Relaxed structures from a DFT study of As on S's site in free-standing monolayer 1T-ZrS2

They can include metastable forms and reference structures, such as a clean host or a free molecule. Learned potentials proposed many of the starting structures, and made any amorphous part.

A slab (AsS71Zr36, charge +1), relaxed in HSE06:
108
Lattice="22.0655 0 0 -11.0328 19.1093 0 0 0 19" pbc="T T F"
S 3.682 4.249 7.913
S 1.828 0.887 8.003
S 5.536 1.044 7.972
S 9.224 1.063 8.006
S 7.34 4.231 8
S 11.026 4.242 8.037
S -0.16 4.323 8.009
S 5.495 7.425 7.999
S 9.178 7.422 8.018
S 12.848 7.425 8.047
S -1.893 7.467 8.005
S 1.832 7.457 7.973
S 16.485 7.46 8.02
S -3.7 10.628 7.977
S 0.015 10.646 7.97
S 3.693 10.641 8.005
S 7.347 10.612 8.035
S 11.017 10.598 8.045
S 14.681 10.599 8.006
S 12.865 13.731 8.017
S -5.517 13.776 7.977
S -1.811 13.817 7.969
S 1.877 13.834 8.013
S -7.35 16.921 8.002
S -3.644 16.985 7.969
S 0.047 17.004 8.013
S 12.927 1.067 8.066
S 14.692 4.254 8.094
S 18.264 4.321 8.073
S 5.549 13.847 8.064
S 9.191 13.781 8.09
S 11.035 16.84 8.067
S 3.744 17.025 8.089
S 16.7 1.04 8.241
S 7.411 17.129 8.238
S 20.561 1.257 8.769
Zr 1.79 3.157 9.175
Zr 5.487 3.17 9.419
Zr 3.65 6.352 9.419
Zr 7.324 6.352 9.424
Zr 0.019 6.452 9.402
Zr 5.506 9.541 9.449
Zr -1.828 9.608 9.384
Zr 1.849 9.586 9.418
Zr 16.518 9.603 9.443
Zr 14.737 12.689 9.441
Zr -3.648 12.756 9.39
Zr 0.022 12.767 9.414
Zr -5.465 15.907 9.382
Zr -1.805 15.93 9.414
Zr -7.274 19.084 9.399
Zr -3.645 19.102 9.417
Zr 11.047 0.005 9.46
Zr 14.723 0.023 9.529
Zr 9.176 3.183 9.45
Zr 12.847 3.196 9.497
Zr 10.997 6.362 9.468
Zr 14.654 6.382 9.517
Zr 18.283 6.543 9.472
Zr 9.169 9.527 9.466
Zr 12.84 9.537 9.486
Zr 3.689 12.749 9.459
Zr 7.353 12.714 9.494
Zr 11.015 12.685 9.513
Zr 12.968 15.747 9.469
Zr 1.869 15.942 9.469
Zr 5.543 15.923 9.528
Zr 16.491 3.212 9.595
Zr -2.05 3.587 9.613
Zr 9.189 15.863 9.59
Zr -10.789 18.728 9.604
Zr 18.391 0.001 9.886
As -0.288 1.954 10.757
S 3.573 2.13 10.768
S 1.793 5.213 10.769
S 5.47 5.281 10.848
S -0.002 8.547 10.844
S -1.827 11.705 10.838
S -3.649 14.86 10.838
S -5.472 18.019 10.843
S 7.315 2.11 10.853
S 10.999 2.119 10.901
S 9.152 5.298 10.883
S 12.829 5.319 10.931
S 16.521 5.404 10.948
S 3.647 8.465 10.853
S 7.326 8.462 10.882
S 11.006 8.478 10.909
S 14.706 8.528 10.907
S -3.681 8.589 10.89
S 9.182 11.637 10.928
S -5.485 11.697 10.873
S 1.837 11.689 10.865
S 5.496 11.651 10.898
S 12.898 11.657 10.906
S -7.275 14.813 10.888
S 11.102 14.791 10.944
S 0.009 14.868 10.867
S 3.682 14.863 10.918
S -1.83 18.04 10.866
S 1.841 18.051 10.919
S 14.652 2.136 10.975
S -1.853 5.552 10.997
S 7.338 14.806 10.972
S -8.992 17.915 10.992
S 18.295 2.275 11.087
S 9.28 17.89 11.083
S 5.482 18.027 11.085

A slab (AsS71Zr36, net moment 1 μB), relaxed in HSE06:
108
Lattice="22.0655 0 0 -11.0328 19.1093 0 0 0 19" pbc="T T F"
S 1.815 1.05 8.036
S 5.514 1.058 8.006
S 9.198 1.064 8.002
S 12.874 1.065 8.009
S 16.561 1.062 8.031
S -0.018 4.235 8.026
S 3.725 4.274 7.989
S 7.368 4.25 8.007
S 11.035 4.252 8.013
S 14.703 4.251 8.023
S 18.346 4.274 8.026
S -1.847 7.432 8.014
S 1.837 7.433 8.003
S 5.526 7.441 8.008
S 9.199 7.435 8.015
S 12.87 7.435 8.022
S 16.54 7.44 8.024
S -3.684 10.618 8.009
S -0.001 10.619 7.998
S 3.683 10.619 8.003
S 7.361 10.616 8.015
S 11.034 10.615 8.023
S 14.706 10.615 8.021
S -5.519 13.796 8.011
S -1.841 13.801 8
S 1.842 13.803 8
S 5.522 13.802 8.011
S 9.195 13.794 8.028
S 12.873 13.791 8.028
S 11.035 16.938 8.036
S -7.36 16.98 8.019
S -3.678 16.984 8
S 0.002 16.988 8
S 3.682 16.988 8.007
S 7.363 16.995 8.034
S 20.256 1.074 8.084
Zr 7.361 0 9.429
Zr 11.034 0 9.438
Zr 14.707 0.001 9.44
Zr 1.878 3.21 9.387
Zr 5.525 3.185 9.443
Zr 9.195 3.187 9.441
Zr 12.867 3.188 9.448
Zr 20.174 3.228 9.449
Zr 0.002 6.384 9.448
Zr 3.683 6.379 9.443
Zr 7.358 6.371 9.441
Zr -1.84 9.561 9.433
Zr 1.841 9.56 9.428
Zr 5.519 9.555 9.442
Zr -3.676 12.741 9.442
Zr 0.001 12.742 9.431
Zr 3.678 12.74 9.438
Zr -5.512 15.921 9.435
Zr -1.837 15.924 9.431
Zr 1.839 15.925 9.434
Zr 5.516 15.922 9.442
Zr 16.532 3.187 9.471
Zr -3.687 6.387 9.467
Zr 11.032 6.37 9.453
Zr 14.704 6.374 9.457
Zr -5.52 9.558 9.453
Zr 9.194 9.553 9.454
Zr 12.87 9.554 9.459
Zr -7.354 12.735 9.454
Zr 7.355 12.735 9.451
Zr 11.033 12.732 9.461
Zr -9.183 15.907 9.474
Zr 9.186 15.909 9.477
Zr 11.042 19.04 9.464
Zr -7.342 19.105 9.456
Zr 7.347 19.106 9.495
S 3.694 2.128 10.865
S 7.362 2.118 10.871
S 11.029 2.118 10.875
S 14.693 2.116 10.887
S 18.356 2.13 10.901
S -1.842 5.345 10.891
S 1.847 5.321 10.864
S 5.52 5.311 10.874
S 9.192 5.306 10.88
S 12.866 5.307 10.887
S 16.539 5.318 10.896
S -3.674 8.512 10.886
S 0.003 8.505 10.87
S 3.675 8.501 10.871
S 7.352 8.492 10.88
S 11.03 8.491 10.889
S 14.71 8.497 10.891
S -5.509 11.682 10.884
S -1.834 11.682 10.869
S 1.837 11.68 10.866
S 5.509 11.677 10.877
S 9.19 11.673 10.89
S 12.875 11.675 10.893
S 11.036 14.848 10.902
S -7.335 14.854 10.89
S -3.671 14.865 10.87
S 0 14.863 10.866
S 3.673 14.862 10.872
S 7.339 14.851 10.891
S -9.162 18.024 10.9
S -5.503 18.044 10.874
S -1.838 18.046 10.866
S 1.836 18.045 10.871
S 5.5 18.039 10.892
S 9.178 18.017 10.908
As 0.005 2.129 11.011

A slab (AsS71Zr36, charge -1), relaxed in r2SCAN+rVV10:
108
Lattice="22.0701 0 0 -11.035 19.1132 0 0 0 19" pbc="T T F"
S 5.502 1.049 7.94
S 16.568 1.05 7.943
S 9.19 1.051 7.905
S 12.879 1.052 7.906
S 7.35 4.238 7.898
S 11.036 4.238 7.885
S 14.721 4.238 7.9
S -1.822 7.426 7.941
S 1.82 7.425 7.94
S 5.505 7.432 7.898
S 9.191 7.431 7.872
S 12.879 7.43 7.873
S 16.564 7.432 7.9
S -3.667 10.62 7.906
S -0.001 10.616 7.919
S 3.667 10.62 7.905
S 7.348 10.623 7.885
S 11.035 10.624 7.873
S 14.722 10.624 7.886
S -5.511 13.813 7.907
S -1.837 13.805 7.909
S 1.836 13.806 7.909
S 5.511 13.814 7.906
S 9.191 13.814 7.899
S 12.879 13.814 7.9
S -7.353 17.009 7.941
S -3.681 16.991 7.92
S 0 16.986 7.909
S 3.681 16.991 7.921
S 7.354 17.009 7.942
S 1.827 1.067 8.031
S 20.241 1.068 8.033
S -0.001 4.234 8.032
S 3.652 4.232 7.96
S 18.419 4.231 7.963
S 11.035 17.019 7.961
Zr 11.035 0.002 9.347
Zr 9.187 3.184 9.331
Zr 12.88 3.184 9.334
Zr 7.351 6.367 9.319
Zr 11.035 6.369 9.308
Zr 14.719 6.369 9.323
Zr -5.513 9.552 9.334
Zr 5.514 9.552 9.333
Zr 9.194 9.558 9.308
Zr 12.876 9.559 9.308
Zr -3.68 12.742 9.349
Zr 3.68 12.742 9.348
Zr -7.359 12.75 9.336
Zr 7.36 12.751 9.333
Zr 11.034 12.751 9.323
Zr 3.665 0.007 9.428
Zr 7.35 0.004 9.367
Zr 14.72 0.004 9.368
Zr 18.405 0.009 9.428
Zr 5.488 3.184 9.354
Zr 16.575 3.188 9.357
Zr -3.666 6.349 9.357
Zr 3.67 6.349 9.356
Zr 0.002 6.359 9.427
Zr -1.841 9.548 9.366
Zr 1.841 9.549 9.364
Zr 0 12.739 9.353
Zr -5.527 15.931 9.368
Zr -1.843 15.929 9.352
Zr 1.841 15.929 9.353
Zr 5.525 15.931 9.368
Zr 12.857 15.95 9.354
Zr 9.21 15.952 9.356
Zr 0.001 0.051 9.528
Zr -1.801 3.164 9.53
Zr 1.796 3.165 9.523
S 11.035 8.494 10.747
S 7.376 2.13 10.79
S 11.034 2.129 10.776
S 14.694 2.13 10.793
S 5.537 5.321 10.789
S 9.201 5.317 10.76
S 12.867 5.318 10.762
S 16.533 5.321 10.792
S -3.693 8.509 10.793
S 0 8.529 10.825
S 3.692 8.509 10.79
S 7.366 8.496 10.761
S 14.703 8.496 10.763
S -5.522 11.677 10.778
S -1.842 11.689 10.795
S 1.842 11.689 10.794
S 5.521 11.677 10.776
S 9.199 11.671 10.762
S 12.87 11.67 10.763
S -7.352 14.846 10.793
S 7.352 14.846 10.792
S 11.036 14.843 10.792
S -3.671 14.859 10.796
S 0 14.866 10.792
S 3.671 14.859 10.795
S -5.488 18.035 10.825
S -1.83 18.049 10.795
S 1.829 18.049 10.795
S 5.487 18.034 10.826
S 3.748 2.113 10.871
S 18.323 2.113 10.874
S -1.864 5.375 10.872
S 1.864 5.374 10.871
S -9.151 17.997 10.872
S 9.151 17.996 10.873
As 0.002 2.123 11.128

A slab (AsS71Zr36, charge -1), relaxed in HSE06:
108
Lattice="22.0655 0 0 -11.0328 19.1093 0 0 0 19" pbc="T T F"
S 5.501 1.049 7.941
S 16.563 1.049 7.942
S 9.189 1.051 7.909
S 12.875 1.051 7.91
S 7.349 4.237 7.901
S 11.032 4.237 7.889
S 14.715 4.238 7.901
S -1.82 7.425 7.943
S 1.819 7.425 7.942
S 5.506 7.431 7.9
S 9.189 7.429 7.876
S 12.875 7.429 7.876
S 16.559 7.431 7.901
S -3.667 10.618 7.91
S -0.001 10.614 7.924
S 3.666 10.618 7.909
S 7.347 10.621 7.888
S 11.032 10.621 7.876
S 14.718 10.621 7.889
S -5.51 13.81 7.909
S -1.837 13.803 7.914
S 1.836 13.803 7.914
S 5.509 13.811 7.909
S 9.188 13.811 7.9
S 12.876 13.811 7.9
S -7.352 17.006 7.942
S -3.68 16.987 7.924
S -0.001 16.984 7.914
S 3.679 16.988 7.924
S 7.351 17.007 7.941
S 1.828 1.068 8.031
S 20.236 1.069 8.032
S -0.001 4.235 8.033
S 3.651 4.231 7.961
S 18.414 4.231 7.962
S 11.032 17.018 7.961
Zr 11.033 0.002 9.346
Zr 5.487 3.186 9.349
Zr 9.184 3.183 9.33
Zr 12.878 3.183 9.331
Zr 16.574 3.188 9.349
Zr 3.667 6.346 9.347
Zr 18.399 6.346 9.348
Zr 7.349 6.366 9.317
Zr 11.032 6.367 9.305
Zr 14.715 6.367 9.318
Zr -5.512 9.55 9.33
Zr 5.511 9.55 9.329
Zr 9.191 9.557 9.305
Zr 12.873 9.557 9.305
Zr -7.358 12.748 9.329
Zr -3.68 12.739 9.346
Zr 3.679 12.739 9.345
Zr 7.358 12.749 9.329
Zr 11.032 12.747 9.316
Zr 1.841 15.926 9.35
Zr 9.209 15.949 9.347
Zr 12.854 15.948 9.347
Zr 3.664 0.008 9.42
Zr 7.348 0.005 9.362
Zr 14.717 0.005 9.363
Zr 18.402 0.009 9.42
Zr 0.001 6.355 9.423
Zr -1.841 9.546 9.363
Zr 1.84 9.547 9.363
Zr -0.001 12.737 9.35
Zr -5.526 15.928 9.363
Zr -1.843 15.926 9.35
Zr 5.524 15.929 9.363
Zr 0 0.055 9.521
Zr -1.796 3.16 9.523
Zr 1.793 3.161 9.519
S 11.032 8.493 10.737
S 7.373 2.129 10.78
S 11.032 2.129 10.767
S 14.691 2.13 10.78
S 5.534 5.319 10.777
S 9.199 5.316 10.751
S 12.865 5.317 10.751
S 16.53 5.319 10.778
S -3.693 8.506 10.78
S 0 8.526 10.814
S 3.692 8.506 10.779
S 7.365 8.494 10.75
S 14.7 8.494 10.751
S -5.522 11.676 10.766
S -1.842 11.687 10.785
S 1.841 11.687 10.785
S 5.521 11.676 10.766
S 9.198 11.67 10.75
S 12.866 11.67 10.75
S -7.352 14.844 10.779
S 7.351 14.844 10.779
S 11.032 14.842 10.777
S -3.673 14.857 10.785
S 0 14.863 10.783
S 3.672 14.857 10.785
S -5.489 18.032 10.813
S -1.831 18.046 10.785
S 1.83 18.046 10.785
S 5.488 18.032 10.813
S 3.745 2.113 10.857
S 18.318 2.113 10.859
S -1.865 5.374 10.858
S 1.865 5.373 10.857
S -9.151 17.994 10.857
S 9.15 17.994 10.857
As 0.001 2.123 11.124

A slab (AsS71Zr36, charge -2, net moment 1 μB), relaxed in r2SCAN+rVV10:
108
Lattice="22.0701 0 0 -11.035 19.1132 0 0 0 19" pbc="T T F"
S 5.504 1.052 7.934
S 9.19 1.054 7.908
S 12.877 1.054 7.905
S 16.564 1.053 7.943
S 7.351 4.241 7.9
S 11.033 4.24 7.894
S 14.717 4.24 7.904
S -1.826 7.428 7.944
S 1.82 7.428 7.936
S 5.505 7.433 7.903
S 9.191 7.431 7.876
S 12.876 7.432 7.884
S 16.56 7.433 7.902
S -3.67 10.619 7.907
S -0.003 10.617 7.922
S 3.667 10.62 7.902
S 7.347 10.623 7.892
S 11.034 10.622 7.877
S 14.718 10.623 7.894
S -5.514 13.813 7.908
S -1.839 13.805 7.904
S 1.834 13.807 7.91
S 5.51 13.813 7.901
S 9.189 13.814 7.903
S 12.877 13.812 7.898
S -7.355 17.007 7.936
S -3.682 16.991 7.919
S -0.001 16.988 7.906
S 3.678 16.993 7.922
S 7.352 17.008 7.937
S 1.828 1.069 8.025
S 20.238 1.069 8.025
S -0.003 4.237 8.026
S 3.652 4.233 7.961
S 18.413 4.234 7.965
S 11.034 17.018 7.96
Zr 9.188 3.185 9.341
Zr 12.879 3.184 9.343
Zr 7.354 6.371 9.331
Zr 11.034 6.37 9.322
Zr 14.716 6.37 9.334
Zr -5.514 9.552 9.343
Zr 5.513 9.554 9.34
Zr 9.192 9.559 9.321
Zr 12.874 9.559 9.322
Zr -7.36 12.749 9.341
Zr 7.357 12.749 9.339
Zr 11.032 12.747 9.329
Zr 3.666 0.006 9.421
Zr 7.352 0.004 9.367
Zr 11.034 0.001 9.352
Zr 14.716 0.004 9.371
Zr 18.399 0.005 9.426
Zr 5.493 3.189 9.357
Zr 16.574 3.188 9.364
Zr -3.669 6.35 9.364
Zr 0.003 6.362 9.426
Zr 3.671 6.352 9.357
Zr -1.84 9.55 9.371
Zr 1.842 9.553 9.369
Zr -3.679 12.741 9.352
Zr 0.001 12.74 9.354
Zr 3.68 12.741 9.351
Zr -5.523 15.929 9.366
Zr -1.841 15.928 9.353
Zr 1.841 15.928 9.354
Zr 5.522 15.928 9.369
Zr 9.207 15.947 9.358
Zr 12.858 15.946 9.357
Zr -0.002 0.046 9.521
Zr -1.801 3.164 9.525
Zr 1.799 3.164 9.521
S 7.375 2.128 10.796
S 11.035 2.127 10.789
S 14.696 2.129 10.8
S 5.534 5.32 10.802
S 9.202 5.315 10.773
S 12.868 5.316 10.781
S 16.535 5.319 10.801
S -3.691 8.508 10.8
S 0.001 8.528 10.833
S 3.692 8.506 10.796
S 7.365 8.497 10.778
S 11.036 8.494 10.762
S 14.704 8.497 10.779
S -5.521 11.679 10.79
S -1.84 11.689 10.8
S 1.842 11.689 10.806
S 5.523 11.677 10.783
S 9.199 11.672 10.779
S 12.871 11.672 10.772
S -7.35 14.848 10.796
S 7.354 14.847 10.796
S 11.035 14.845 10.8
S -3.672 14.86 10.802
S 0.001 14.865 10.795
S 3.672 14.86 10.805
S -5.488 18.035 10.824
S -1.83 18.048 10.804
S 1.831 18.048 10.8
S 5.489 18.034 10.834
S 3.746 2.112 10.872
S 18.325 2.111 10.877
S -1.862 5.373 10.878
S 1.864 5.371 10.871
S -9.151 17.999 10.873
S 9.154 17.999 10.871
As 0.002 2.122 11.124

A slab (AsS71Zr36, charge -2, net moment 1 μB), relaxed in r2SCAN+rVV10:
108
Lattice="22.0701 0 0 -11.035 19.1132 0 0 0 19" pbc="T T F"
S 5.504 1.053 7.937
S 9.19 1.055 7.908
S 12.878 1.055 7.905
S 16.566 1.053 7.943
S 7.352 4.242 7.901
S 11.033 4.241 7.894
S 14.718 4.241 7.902
S -1.825 7.428 7.943
S 1.82 7.428 7.937
S 5.505 7.433 7.903
S 9.192 7.432 7.877
S 12.877 7.432 7.883
S 16.561 7.433 7.902
S -3.669 10.62 7.903
S -0.002 10.617 7.921
S 3.668 10.62 7.901
S 7.348 10.624 7.891
S 11.034 10.623 7.874
S 14.719 10.624 7.892
S -5.514 13.813 7.906
S -1.838 13.806 7.903
S 1.836 13.807 7.908
S 5.512 13.813 7.901
S 9.19 13.815 7.901
S 12.878 13.814 7.897
S -7.355 17.009 7.934
S -3.682 16.992 7.918
S 0 16.989 7.902
S 3.68 16.994 7.92
S 7.353 17.009 7.936
S 1.827 1.069 8.027
S 20.239 1.069 8.027
S -0.002 4.236 8.028
S 3.653 4.233 7.963
S 18.415 4.235 7.965
S 11.035 17.019 7.96
Zr 9.187 3.185 9.341
Zr 12.88 3.184 9.342
Zr 7.352 6.369 9.331
Zr 11.034 6.37 9.321
Zr 14.717 6.37 9.333
Zr -5.514 9.553 9.341
Zr 5.514 9.553 9.34
Zr 9.193 9.558 9.32
Zr 12.875 9.56 9.321
Zr -7.359 12.749 9.339
Zr -3.68 12.741 9.35
Zr 3.68 12.742 9.35
Zr 7.358 12.748 9.338
Zr 11.033 12.745 9.328
Zr 3.665 0.002 9.422
Zr 7.352 0.003 9.367
Zr 11.035 0.001 9.35
Zr 14.719 0.003 9.37
Zr 18.402 0.006 9.427
Zr 5.49 3.186 9.36
Zr 16.576 3.189 9.362
Zr -3.668 6.351 9.364
Zr 0.003 6.365 9.427
Zr 3.67 6.352 9.36
Zr -1.841 9.551 9.371
Zr 1.842 9.555 9.37
Zr 0 12.74 9.352
Zr -5.524 15.928 9.366
Zr -1.841 15.928 9.351
Zr 1.841 15.927 9.351
Zr 5.523 15.928 9.368
Zr 9.207 15.946 9.357
Zr 12.856 15.944 9.356
Zr -0.002 0.046 9.522
Zr -1.8 3.166 9.527
Zr 1.799 3.164 9.524
S 7.376 2.126 10.797
S 11.036 2.126 10.788
S 14.695 2.128 10.798
S 5.535 5.32 10.801
S 9.202 5.315 10.773
S 12.868 5.315 10.778
S 16.535 5.318 10.8
S -3.692 8.507 10.799
S 0.001 8.527 10.835
S 3.693 8.505 10.797
S 7.365 8.496 10.779
S 11.036 8.493 10.761
S 14.705 8.496 10.779
S -5.521 11.678 10.788
S -1.84 11.689 10.799
S 1.841 11.689 10.804
S 5.522 11.677 10.783
S 9.199 11.672 10.777
S 12.872 11.671 10.771
S -7.35 14.846 10.795
S 7.353 14.846 10.796
S 11.036 14.844 10.8
S -3.671 14.859 10.802
S 0.001 14.864 10.793
S 3.671 14.858 10.804
S -5.489 18.033 10.824
S -1.83 18.047 10.801
S 1.831 18.047 10.798
S 5.488 18.032 10.832
S 3.747 2.11 10.875
S 18.324 2.11 10.878
S -1.862 5.372 10.878
S 1.863 5.371 10.873
S -9.151 17.998 10.873
S 9.154 17.997 10.871
As 0.001 2.121 11.126

A slab (AsS71Zr36, charge +2, net moment 1 μB), relaxed in HSE06:
108
Lattice="22.0655 0 0 -11.0328 19.1093 0 0 0 19" pbc="T T F"
S 20.154 1.126 7.721
S 1.885 1.158 7.786
S 11.002 16.806 7.8
S 16.431 1.143 7.902
S 18.276 4.339 7.938
S 3.862 4.393 7.939
S -7.335 16.967 7.919
S 5.58 1.143 7.994
S 0.005 4.22 7.976
S -3.656 16.998 8.009
S 0 17.004 8.05
S 3.667 16.986 8.019
S 7.379 16.953 7.971
S 9.208 1.129 8.078
S 12.835 1.119 8.059
S 14.637 4.325 8.092
S -1.857 7.435 8.088
S 1.884 7.449 8.111
S 16.529 7.444 8.15
S -3.686 10.6 8.118
S 0.008 10.611 8.107
S 9.197 13.739 8.111
S 12.854 13.731 8.073
S -5.517 13.771 8.054
S -1.83 13.79 8.075
S 1.85 13.788 8.086
S 5.55 13.77 8.12
S 7.387 4.319 8.164
S 11.012 4.316 8.17
S 5.56 7.467 8.203
S 12.843 7.462 8.215
S 3.713 10.611 8.158
S 7.382 10.628 8.228
S 11.02 10.613 8.226
S 14.689 10.592 8.158
S 9.198 7.469 8.256
Zr 11.046 19.035 8.856
Zr 18.277 0.06 9.149
Zr 2.089 3.338 9.104
Zr 20.058 3.239 9.159
Zr 3.704 0.002 9.29
Zr 14.658 0.005 9.434
Zr 16.459 3.225 9.437
Zr 9.217 15.836 9.37
Zr -9.166 15.918 9.368
Zr -5.501 15.929 9.41
Zr -3.667 19.107 9.433
Zr 11.017 0.009 9.488
Zr 5.613 3.19 9.549
Zr 0.003 6.369 9.455
Zr -1.829 9.564 9.534
Zr 1.831 9.578 9.546
Zr -3.668 12.746 9.515
Zr -7.34 12.753 9.524
Zr -0.001 12.752 9.531
Zr 3.67 12.761 9.543
Zr -1.834 15.929 9.476
Zr 1.832 15.932 9.473
Zr 5.504 15.943 9.452
Zr 9.221 3.206 9.586
Zr 12.845 3.207 9.555
Zr -3.697 6.423 9.561
Zr 14.693 6.402 9.615
Zr 3.718 6.465 9.61
Zr -5.521 9.582 9.577
Zr 5.536 9.593 9.637
Zr 7.339 12.749 9.649
Zr 11.067 12.728 9.625
Zr 7.376 6.398 9.684
Zr 11.031 6.397 9.682
Zr 9.203 9.575 9.706
Zr 12.877 9.565 9.656
S -9.302 18.161 10.597
S 3.554 2.139 10.737
S 18.405 2.102 10.706
S 9.283 18.35 10.699
S -1.817 5.145 10.816
S 1.831 5.161 10.816
S -5.585 18.087 10.808
S 5.588 18.135 10.775
S 14.736 2.112 10.906
S -0.001 8.434 10.943
S -7.375 14.944 10.865
S -3.701 14.905 10.897
S 0.001 14.894 10.926
S 3.696 14.924 10.923
S 7.403 14.983 10.915
S 11.04 14.989 10.884
S -1.861 18.059 10.902
S 1.855 18.066 10.901
S 7.337 2.086 10.964
S 11.038 2.103 10.982
S 5.489 5.28 11.019
S 12.892 5.289 11.047
S 16.571 5.264 10.955
S -3.654 8.481 10.993
S 3.65 8.507 11.039
S -5.506 11.715 10.975
S -1.838 11.685 10.958
S 1.833 11.695 10.974
S 5.494 11.729 11.048
S 12.907 11.74 11.038
S 9.196 5.288 11.083
S 7.339 8.52 11.109
S 11.053 8.516 11.116
S 14.739 8.509 11.052
S 9.208 11.746 11.078
As 21.397 1.154 11.279

A slab (AsS71Zr36, charge +1, net moment 2 μB), relaxed in HSE06:
108
Lattice="22.0655 0 0 -11.0328 19.1093 0 0 0 19" pbc="T T F"
S 1.866 1.049 7.839
S 20.204 1.048 7.831
S 0.003 4.277 7.837
S 3.776 4.304 7.946
S 18.292 4.304 7.933
S 11.034 16.873 7.938
S 5.554 1.086 8.016
S 16.511 1.085 8.002
S -1.875 7.453 8.009
S 1.88 7.452 8.014
S -7.356 16.943 8.013
S 7.358 16.941 8.004
S 3.67 16.981 8.048
S 9.204 1.085 8.089
S 12.857 1.085 8.082
S 7.374 4.268 8.109
S 11.03 4.268 8.134
S 14.688 4.268 8.098
S 5.544 7.439 8.11
S 16.521 7.441 8.1
S -3.703 10.617 8.086
S 0.001 10.624 8.054
S 3.704 10.614 8.088
S 7.373 10.605 8.137
S 14.692 10.608 8.134
S -5.53 13.781 8.088
S -1.845 13.799 8.078
S 1.844 13.797 8.075
S 5.53 13.778 8.084
S 9.202 13.772 8.103
S 12.865 13.773 8.105
S -3.671 16.983 8.057
S -0.002 16.993 8.076
S 9.201 7.437 8.163
S 12.86 7.438 8.158
S 11.032 10.606 8.161
Zr 1.909 3.226 9.141
Zr 20.158 3.225 9.132
Zr 11.033 19.029 9.134
Zr 0 6.383 9.361
Zr -7.345 19.103 9.363
Zr 7.344 19.103 9.351
Zr 11.033 -0.001 9.516
Zr 5.539 3.179 9.499
Zr 12.866 3.188 9.545
Zr 16.527 3.179 9.484
Zr -3.683 6.393 9.487
Zr 3.683 6.394 9.5
Zr -1.836 9.563 9.474
Zr 1.836 9.563 9.478
Zr 16.544 9.559 9.548
Zr -3.677 12.741 9.518
Zr 0 12.743 9.503
Zr 3.677 12.741 9.516
Zr 7.354 12.733 9.549
Zr -9.176 15.908 9.493
Zr -5.509 15.923 9.479
Zr -1.836 15.923 9.505
Zr 1.836 15.923 9.5
Zr 5.508 15.923 9.469
Zr 9.176 15.908 9.49
Zr -3.672 19.104 9.48
Zr 3.672 19.104 9.468
Zr 9.2 3.188 9.553
Zr 7.358 6.372 9.578
Zr 11.033 6.373 9.6
Zr 14.707 6.372 9.566
Zr 5.522 9.56 9.554
Zr 9.197 9.554 9.603
Zr 12.869 9.554 9.6
Zr 11.033 12.736 9.572
Zr 14.711 12.733 9.551
S 3.549 2.136 10.77
S 18.515 2.135 10.758
S -1.788 5.191 10.763
S 1.784 5.192 10.77
S -9.271 18.152 10.766
S 9.266 18.153 10.761
S 7.319 2.109 10.944
S 14.749 2.109 10.932
S 5.472 5.283 10.946
S 16.594 5.282 10.933
S -0.001 8.434 10.869
S -3.647 8.467 10.936
S 3.646 8.471 10.944
S -1.832 11.662 10.932
S 1.833 11.664 10.932
S -7.362 14.902 10.941
S -3.688 14.876 10.934
S 0.002 14.864 10.936
S 3.689 14.878 10.928
S 7.36 14.904 10.935
S 11.031 14.916 10.939
S -5.568 18.078 10.872
S -1.854 18.051 10.933
S 1.858 18.051 10.927
S 5.568 18.078 10.861
S 11.036 2.111 10.972
S 9.183 5.293 11.01
S 12.887 5.292 11.003
S 7.335 8.491 11.011
S 11.034 8.493 11.035
S 14.732 8.488 11.004
S -5.505 11.683 10.973
S 5.505 11.687 10.974
S 9.186 11.699 11.008
S 12.878 11.698 11.007
As -0.006 2.12 11.169
